Relaxed structures: Im-3m Na(111) on Fm-3m Na2Te(111)

3 cells of Na(111) on 4 of Na2Te(111), with [11-2] along [10-1]; the film is strained by −0.3% and −0.3% in the plane and +0.5% along its normal. The learned potential PET-MAD placed the film on the substrate, for up to three pairs of terminations. DFT then relaxed up to 6 Å on each side of the interface, with the rest of the substrate held and the rest of the film rigid, and the same atoms of each slab alone.

The interface (Na70Te20), relaxed in r2SCAN+rVV10:
90
Lattice="10.2155 0 0 -5.1078 8.8469 0 0 0 44.8" pbc="T T F"
Na 2.556 1.477 6.816
Na 7.664 1.477 6.816
Na 0.002 5.901 6.816
Na 5.11 5.901 6.816
Te 0.004 2.951 7.686
Te 5.112 2.951 7.686
Te -2.55 7.375 7.686
Te 2.558 7.375 7.686
Na 0.007 0.006 8.786
Na 5.115 0.006 8.786
Na -2.547 4.429 8.786
Na 2.561 4.429 8.786
Na -0.004 2.945 10.848
Na 5.103 2.945 10.848
Na -2.558 7.369 10.848
Na 2.549 7.369 10.848
Te 0 0 11.897
Te 5.108 0 11.897
Te -2.554 4.423 11.897
Te 2.554 4.423 11.897
Na 2.554 1.474 12.94
Na 7.662 1.474 12.94
Na 0 5.898 12.94
Na 5.108 5.898 12.94
Na 0 0 15.025
Na 5.108 0 15.025
Na -2.554 4.423 15.025
Na 2.554 4.423 15.025
Te 2.554 1.474 16.068
Te 7.662 1.474 16.068
Te 0 5.898 16.068
Te 5.108 5.898 16.068
Na 0 2.949 17.11
Na 5.108 2.949 17.11
Na -2.554 7.372 17.11
Na 2.554 7.372 17.11
Na 2.554 1.474 19.195
Na 7.662 1.474 19.195
Na 0 5.898 19.195
Na 5.108 5.898 19.195
Te 0 2.949 20.238
Te 5.108 2.949 20.238
Te -2.554 7.372 20.238
Te 2.554 7.372 20.238
Na -0.001 0 21.3
Na -2.562 4.439 21.261
Na 2.543 4.408 21.268
Na 0.017 8.845 21.259
Na -0.049 2.896 23.349
Na 5.102 2.948 23.344
Na -2.579 7.435 23.346
Na 2.618 7.356 23.349
Te 5.235 0.01 24.375
Te 2.492 4.299 24.393
Te 7.581 4.53 24.377
Te 5.105 8.845 24.516
Na -0.006 5.901 25.181
Na 2.708 1.274 25.535
Na 7.741 1.705 25.535
Na 4.852 5.861 25.535
Na 1.601 3.76 27.422
Na -2.663 5.471 27.415
Na 0.925 8.424 27.428
Na 5.074 8.83 27.79
Na 5.054 2.955 28.63
Na -0.035 5.893 29.447
Na 3.076 0.085 29.581
Na 8.548 2.653 29.558
Na 3.557 6.126 29.577
Na 6.814 5.799 30.931
Na 1.691 3.05 30.951
Na 1.516 8.844 30.956
Na 5.042 8.837 32.047
Na 5.024 2.958 32.257
Na -0.081 5.899 32.625
Na 3.333 0.013 33.37
Na 8.441 2.962 33.37
Na 3.333 5.911 33.37
Na 6.738 0.012 34.623
Na 1.63 2.961 34.623
Na 6.738 5.91 34.623
Na 10.145 0.013 35.919
Na 5.037 2.962 35.919
Na -0.071 5.912 35.919
Na 3.338 0.018 36.91
Na 8.446 2.967 36.91
Na 3.338 5.916 36.91
Na 6.749 0.018 38.108
Na 1.641 2.967 38.108
Na 6.749 5.916 38.108

The strained slab of Im-3m Na(111) alone (Na30), relaxed in r2SCAN+rVV10:
30
Lattice="10.2155 0 0 -5.1078 8.8469 0 0 0 24" pbc="T T F"
Na 1.562 2.982 6.701
Na -3.42 5.948 6.702
Na 1.642 8.829 6.709
Na 5.019 2.982 7.924
Na 10.138 0.017 8.019
Na -0.078 5.929 8.072
Na 3.326 0.052 8.887
Na 8.409 2.956 8.898
Na 3.339 5.9 8.894
Na 6.726 0.013 10.225
Na 1.615 2.965 10.226
Na 6.732 5.92 10.218
Na 10.125 0.01 11.541
Na 5.02 2.961 11.496
Na -0.088 5.908 11.551
Na 3.315 0.009 12.561
Na 8.423 2.958 12.561
Na 3.315 5.907 12.561
Na 6.72 0.009 13.814
Na 1.612 2.958 13.814
Na 6.72 5.907 13.814
Na 10.127 0.01 15.11
Na 5.019 2.959 15.11
Na -0.089 5.908 15.11
Na 3.32 0.014 16.101
Na 8.428 2.963 16.101
Na 3.321 5.912 16.101
Na 6.731 0.014 17.299
Na 1.624 2.963 17.299
Na 6.731 5.912 17.299
